Relaxed structures: Hg0.25Cd0.6875Mg0.0625Te/InP0.125Sb0.875 on InSb(110)

Each layer is strained to the substrate's lattice, and an alloy is one quasirandom cell.

Bulk InP0.125Sb0.875, strained in its (110) plane (16 In, 2 P and 14 Sb atoms), relaxed in r2SCAN+rVV10:
32
Lattice="9.2306 0 0 0 13.054 0 0 0 9.0392" pbc="T T T"
In 4.599 0.028 1.14
Sb 2.284 4.859 1.146
In 0.005 6.514 1.127
In 4.609 6.478 1.148
Sb 6.946 4.863 1.164
Sb 2.279 11.479 1.155
Sb 6.953 11.472 1.155
In 0.023 0.153 1.282
P 0.033 1.686 3.42
Sb 4.602 1.695 3.413
In 7.076 3.136 3.407
Sb 0.022 8.127 3.421
Sb 4.59 8.126 3.42
In 6.922 9.745 3.413
In 2.306 9.78 3.39
In 2.178 3.253 3.513
In 0.004 0.123 5.512
P 2.277 4.851 5.613
Sb 6.939 4.88 5.623
In 0.144 6.382 5.646
In 4.457 6.353 5.625
Sb 2.279 11.476 5.628
Sb 6.957 11.476 5.628
In 4.618 13.045 5.641
In 2.294 3.371 7.762
Sb 0.024 1.676 7.895
Sb 4.582 1.683 7.886
In 6.924 3.253 7.904
Sb 0.023 8.128 7.873
Sb 4.589 8.126 7.877
In 2.286 9.814 7.911
In 6.942 9.779 7.888

A superlattice of the two layers (22 Cd, 8 Hg, 32 In, 2 Mg, 4 P, 28 Sb and 32 Te atoms), relaxed in r2SCAN:
128
Lattice="9.2306 0 0 0 13.054 0 0 0 36.5284" pbc="T T T"
Hg 0.023 0.036 0.929
Hg 4.589 0.058 1
Hg 4.605 6.663 1.013
Te 2.335 4.862 1.14
Te 6.916 11.367 1.12
Te 6.89 4.88 1.236
Cd 0.004 6.494 1.185
Te 2.311 11.349 1.225
Te 9.217 1.501 3.413
Hg 2.308 3.115 3.424
Cd 6.917 9.71 3.439
Te 4.626 1.505 3.473
Cd 6.92 3.142 3.486
Te 0.023 8.11 3.501
Te 4.592 8.103 3.482
Mg 2.311 9.691 3.486
Te 2.306 4.8 5.726
Te 2.304 11.319 5.739
Te 6.926 4.809 5.766
Cd 0.002 6.44 5.78
Cd 4.614 6.435 5.762
Te 6.928 11.343 5.752
Cd 0.01 12.973 5.76
Cd 4.606 12.953 5.793
Te 0.004 1.544 8.076
Te 4.613 1.551 8.078
Cd 2.307 3.183 8.051
Cd 6.925 3.175 8.071
Te 0.004 8.076 8.082
Te 4.614 8.078 8.068
Cd 2.307 9.716 8.064
Cd 6.926 9.707 8.056
Te 2.3 4.808 10.369
Te 6.928 4.818 10.37
Cd 0.001 6.451 10.39
Hg 4.609 6.451 10.39
Te 2.307 11.313 10.396
Te 6.926 11.332 10.372
Hg 0.008 12.976 10.407
Hg 4.61 12.967 10.387
Te 9.227 1.545 12.739
Te 4.618 1.554 12.696
Hg 2.305 3.192 12.69
Cd 6.923 3.183 12.66
Te 0.033 8.098 12.686
Te 4.587 8.103 12.705
Mg 2.307 9.7 12.658
Cd 6.927 9.691 12.668
Te 2.31 11.296 14.934
Te 2.317 4.814 15.027
Te 6.916 4.828 14.959
Cd 0.005 6.432 14.968
Cd 4.614 6.469 15.011
Te 6.921 11.318 14.985
Cd 0.009 12.933 15.035
Cd 4.607 12.936 14.97
Te 4.621 1.558 17.263
Cd 6.925 3.238 17.295
Te 4.624 8.126 17.341
Te 9.224 8.128 17.26
Cd 2.297 9.812 17.35
Te 9.226 1.555 17.35
Cd 2.307 3.22 17.377
Cd 6.938 9.843 17.405
Sb 6.957 4.869 19.539
Sb 2.268 11.533 19.548
Sb 2.276 4.876 19.616
In 9.229 6.518 19.611
Sb 6.968 11.529 19.633
In 4.609 0.021 19.688
In 4.62 6.444 19.674
In 0.018 0.161 19.88
In 7.079 3.243 21.846
In 2.307 9.881 21.807
P 0.033 1.787 21.914
Sb 4.597 1.807 21.861
Sb 0.028 8.21 21.85
Sb 4.584 8.208 21.858
In 6.922 9.819 21.877
In 2.17 3.364 22.007
In 0.002 0.195 23.979
In 4.616 0.075 24.072
P 2.275 4.94 24.104
Sb 6.935 4.968 24.078
In 4.45 6.441 24.07
In 0.143 6.469 24.086
Sb 2.281 11.548 24.075
Sb 6.952 11.549 24.093
In 2.296 3.449 26.235
Sb 0.021 1.76 26.344
Sb 4.583 1.757 26.33
Sb 0.022 8.213 26.32
Sb 4.589 8.21 26.32
In 6.92 3.337 26.357
In 2.287 9.896 26.367
In 6.94 9.858 26.352
In 4.601 0.102 28.622
Sb 2.284 4.951 28.643
In 0.001 6.601 28.616
In 4.612 6.565 28.624
In 0.02 0.224 28.749
Sb 6.944 4.946 28.662
Sb 6.951 11.546 28.654
Sb 2.28 11.553 28.658
P 0.03 1.772 30.864
Sb 4.602 1.769 30.896
In 7.074 3.219 30.909
Sb 0.021 8.21 30.916
Sb 4.59 8.208 30.897
In 6.921 9.829 30.918
In 2.305 9.865 30.91
In 2.177 3.327 30.988
In 0 0.227 32.946
In 4.622 0.076 33.135
P 2.268 4.93 33.083
Sb 6.949 4.963 33.134
In 4.453 6.406 33.078
Sb 2.27 11.574 33.148
Sb 6.966 11.565 33.131
In 0.151 6.487 33.159
In 2.303 3.426 35.199
Sb 0.027 1.754 35.318
Sb 4.584 8.195 35.285
In 6.971 9.745 35.292
Sb 4.581 1.756 35.384
In 6.921 3.308 35.399
In 2.267 9.822 35.362
Sb 0.036 8.12 35.453
